Relaxed crystal structures

Cr3RhN (Pm-3m), relaxed in PBE:
{"group": "Pm-3m", "cell": {"a": 3.84}, "sites": [["Cr", "3c", 0, 0.5, 0.5], ["Rh", "1a", 0, 0, 0], ["N", "1b", 0.5, 0.5, 0.5]]}
